Relaxed point defects in Cs2NaTaSe4 (Fddd)

Each is one defect in a periodic cell, named by the atoms that it adds and removes. Nearby atoms may have rearranged, and its site needn't be the most stable one. Unless it was free, the lattice is the bulk crystal's, which may come from another functional.

One Ta vacancy (Cs16Na8Se32Ta7, net moment 1 μB), relaxed in r2SCAN+rVV10:
63
Lattice="13.5686 0 0 13.5686 14.2083 0 0 -7.1041 12.4093" pbc="T T T"
Cs 22.436 12.653 1.275
Se 10.235 3.284 1.365
Cs 13.422 5.079 1.416
Cs 18.711 5.791 1.403
Se 5.642 0.324 1.549
Se 8.534 7.353 1.51
Cs 16.289 12.17 1.459
Se 16.235 2.857 1.809
Se 12.386 0.035 1.973
Se 15.925 7.92 1.986
Se 19.525 10.291 2.005
Na 7.652 2.314 2.054
Na 11.009 8.513 2.449
Ta 11.095 1.769 3.032
Ta 4.366 1.698 3.051
Ta 21.099 8.857 3.1
Se 14.211 8.927 3.389
Na 14.491 1.269 3.573
Se 5.781 3.31 4.118
Na 17.607 9.186 4.087
Se 22.824 10.215 4.099
Se 9.267 0.792 4.228
Se 12.671 7.217 4.334
Se 12.451 3 4.58
Se 3.334 0.271 4.687
Cs 9.317 5.212 4.67
Cs 15.798 5.241 4.759
Se 19.961 7.592 4.783
Se 15.304 10.764 4.781
Cs 6.526 -1.498 4.946
Cs 12.031 -1.945 5.088
Cs 13.86 8.705 7.438
Cs 18.388 1.999 7.465
Cs 10.674 1.547 7.637
Cs 21.819 9.262 7.553
Se 17.081 6.922 7.715
Se 5.018 -3.306 7.797
Se 13.832 -0.309 7.797
Se 21.463 3.976 7.845
Se 10.826 6.543 7.818
Se 14.949 3.654 7.903
Na 16.158 -1.896 8.258
Se 7.729 -0.535 8.409
Se 11.081 -3.021 8.484
Na 19.497 5.85 8.729
Na 12.707 4.868 9.174
Ta 16.106 5.307 9.204
Ta 22.866 5.351 9.234
Ta 6.009 -1.853 9.435
Ta 12.802 -1.677 9.475
Se 17.89 -0.389 10.312
Se 14.449 -3.129 10.435
Se 21.545 6.941 10.446
Se 17.808 4.234 10.508
Na 9.404 -1.769 10.725
Se 14.594 6.408 10.708
Se 10.501 3.948 10.772
Cs 3.96 -5.32 10.957
Cs 14.987 1.589 10.952
Cs 11.613 -5.722 11.054
Se 11.812 -0.229 11.129
Cs 20.719 2.089 11.077
Se 6.948 -3.181 11.204

Ba in place of one Cs atom (BaCs11Na6Se24Ta6, charge +1), relaxed in r2SCAN+rVV10:
48
Lattice="-10.1764 7.1041 0 -10.1764 -7.1041 0 0 7.1041 12.4093" pbc="T T T"
Se -10.442 3.029 1.019
Cs -4.588 -1.511 1.202
Se -15.113 0.255 1.378
Cs -10.543 -2.246 1.455
Se -7.798 0.278 1.592
Se -3.608 3.24 1.64
Cs -8.147 5.734 1.56
Se -7.5 -3.964 1.935
Na -12.733 1.646 1.948
Se -11.262 7.412 2.059
Ta -9.355 1.736 2.732
Na -5.966 2.182 2.776
Ta -16.069 1.73 3.022
Ta -2.571 1.775 3.245
Na -19.485 1.706 3.772
Se -10.92 0.416 3.961
Se -14.368 3.103 4.012
Se -8.217 3.172 4.277
Se -4.231 0.462 4.383
Cs -14.03 -1.464 4.661
Se -6.977 7.552 4.737
Cs -7.261 -1.609 4.949
Se -1.337 3.055 4.854
Cs -11.501 5.081 4.954
Cs -9.772 1.627 7.35
Cs -15.543 2.273 7.491
Se -5.443 4.032 7.547
Cs -13.228 8.516 7.73
Se -9.922 6.972 7.89
Se -12.878 -0.313 7.967
Se -8.832 10.662 8.261
Se -12.68 4.207 8.429
Na -7.66 5.434 8.404
Se -16.137 6.279 8.373
Ta -4.31 5.428 9.127
Na -0.891 4.99 9.332
Ta -10.983 5.512 9.481
Ta -17.8 5.125 9.639
Se -5.875 6.857 10.283
Se -9.342 4.048 10.426
Se -19.317 6.731 10.582
Se -3.185 4.009 10.698
Na -14.368 5.375 10.723
Cs -6.378 2.079 10.933
Ba -8.8 8.487 10.955
Cs -12.261 1.538 11.177
Se -11.921 6.926 11.193
Se -6.559 10.93 11.367

Ba in place of one Cs atom (BaCs11Na6Se24Ta6, charge +1), relaxed in HSE06:
48
Lattice="-10.1764 7.1041 0 -10.1764 -7.1041 0 0 7.1041 12.4093" pbc="T T T"
Se -10.431 3.028 1.027
Cs -4.59 -1.514 1.215
Se -15.116 0.258 1.393
Cs -10.529 -2.223 1.451
Cs -8.153 5.725 1.548
Se -7.793 0.278 1.59
Se -3.603 3.238 1.665
Se -7.497 -3.956 1.944
Na -12.729 1.648 1.944
Se -11.268 7.404 2.074
Ta -9.352 1.726 2.727
Na -5.966 2.181 2.791
Ta -16.066 1.745 3.019
Ta -2.574 1.761 3.254
Na -19.483 1.705 3.781
Se -10.913 0.425 3.968
Se -14.368 3.105 4.009
Se -8.235 3.17 4.27
Se -4.23 0.448 4.379
Cs -14.023 -1.479 4.674
Se -6.961 7.555 4.724
Se -1.347 3.064 4.838
Cs -11.513 5.088 4.94
Cs -7.272 -1.612 4.951
Cs -9.766 1.615 7.353
Cs -15.534 2.253 7.484
Se -5.438 4.025 7.555
Cs -13.236 8.533 7.71
Se -9.925 6.969 7.897
Se -12.883 -0.31 7.971
Se -8.823 10.668 8.26
Se -12.682 4.205 8.431
Na -7.66 5.432 8.396
Se -16.142 6.283 8.375
Ta -4.314 5.434 9.121
Na -0.893 4.989 9.326
Ta -10.978 5.499 9.473
Ta -17.803 5.13 9.633
Se -5.875 6.857 10.277
Se -9.34 4.055 10.431
Se -19.314 6.733 10.573
Se -3.199 4.012 10.685
Na -14.371 5.385 10.726
Cs -6.387 2.079 10.947
Ba -8.797 8.504 10.976
Cs -12.268 1.526 11.167
Se -11.902 6.913 11.183
Se -6.565 10.936 11.354

As in place of one Se atom (AsCs12Na6Se23Ta6, charge +1), loosely relaxed in r2SCAN+rVV10:
48
Lattice="-10.1764 7.1041 0 -10.1764 -7.1041 0 0 7.1041 12.4093" pbc="T T T"
Cs -3.974 -1.994 1.342
Se -8.118 0.447 1.273
Cs -8.236 5.979 1.425
Cs -10.56 -2.164 1.624
Se -10.99 3.132 1.573
Se -3.636 3.276 1.563
Se -14.948 0.299 1.853
Se -7.449 -3.975 2.032
Se -11.285 7.479 2.107
Na -5.955 1.912 2.307
Ta -9.356 1.849 2.776
Na -12.747 1.461 3.178
Ta -2.617 1.87 3.219
Ta -16.153 1.754 3.339
Na -19.572 1.827 3.807
Se -7.873 3.394 3.856
Se -10.424 0.472 4.434
Se -4.263 0.56 4.361
Se -14.647 3.168 4.563
Cs -7.217 -1.389 4.725
Se -1.427 3.242 4.797
Cs -4.674 5.016 4.761
Cs -11.529 4.947 4.876
Se -7.247 7.531 4.88
Cs -8.64 2.195 6.999
Se -13.504 -0.25 7.58
Cs -12.728 8.493 7.676
Cs -16.153 2.087 7.817
Se -18.906 4.492 7.76
Se -9.713 5.885 7.75
Se -5.505 3.66 8.005
Se -12.709 3.474 8.242
Se -15.992 6.939 8.202
Na -11.076 -1.283 8.378
Ta -4.203 5.303 9.169
Ta -17.818 5.942 9.312
Ta -10.947 4.583 9.357
Na -7.585 5.092 9.387
Se -9.326 0.518 10.181
Na -14.347 5.188 10.154
Se -12.593 11.325 10.357
As -9.413 3.014 10.695
Se -5.587 6.487 10.752
Cs -9.596 9.129 10.765
Se -16.968 4.526 11.033
Se -11.781 6.136 10.969
Cs -12.673 1.224 11.264
Cs -16.01 9.166 11.352

One interstitial Cu atom (Cs12CuNa6Se24Ta6, net moment 1 μB), relaxed in r2SCAN+rVV10 with the lattice free:
49
Lattice="10.3922 7.229 -0.247 20.8286 -0.0598 -0.2805 -10.1975 -14.3063 -11.3324" pbc="T T T"
Na -2.028 -12.538 -11.038
Se 0.27 -11.015 -10.401
Cs 10.188 -9.121 -10.404
Cs 16.006 -8.607 -10.357
Se 19.349 -6.992 -10.397
Se 5.845 -6.53 -10.249
Se 13.298 -11.127 -10.089
Cs 3.389 -9.331 -9.88
Se 6.217 -11.481 -9.576
Se 13.016 -6.844 -9.604
Na 0.951 -5.809 -9.097
Ta 18.299 -5.559 -8.763
Ta 4.372 -5.226 -8.81
Ta 11.449 -5.204 -8.799
Cu 7.14 -5.388 -8.617
Se 9.296 -6.195 -8.11
Se 19.95 -4.109 -7.783
Cs 9.182 -2.228 -7.595
Na 14.843 -5.394 -7.49
Se 5.832 -3.817 -7.478
Se 3.155 -6.697 -7.367
Cs 6.832 -8.703 -7.248
Cs 23.012 -2.178 -7.185
Se 12.419 -3.898 -7.017
Se -3.58 -6.854 -6.815
Se 15.685 -3.438 -4.889
Se 10.814 -0.48 -4.799
Cs 21.096 1.26 -4.77
Cs 4.747 -5.33 -4.454
Na 13.063 -2.218 -4.473
Se 8.06 -3.266 -4.332
Cs -1.901 -5.037 -4.184
Se 3.696 -0.273 -4.247
Se 18.123 -0.474 -4.128
Se 0.969 -3.014 -3.591
Ta 16.558 -1.996 -3.182
Ta 9.649 -1.845 -3.222
Na 6.141 -1.403 -3.209
Ta 2.662 -1.676 -2.579
Se 21.616 4.011 -2.318
Se 14.748 -0.78 -2.21
Cs 24.788 2.221 -1.914
Se 14.729 4.129 -1.844
Se 8.462 -0.411 -1.672
Cs 12.044 1.331 -1.563
Cs 17.798 2.079 -1.492
Se 7.169 3.966 -1.429
Na 9.723 5.268 -1.193
Se 1.645 -0.272 -0.924
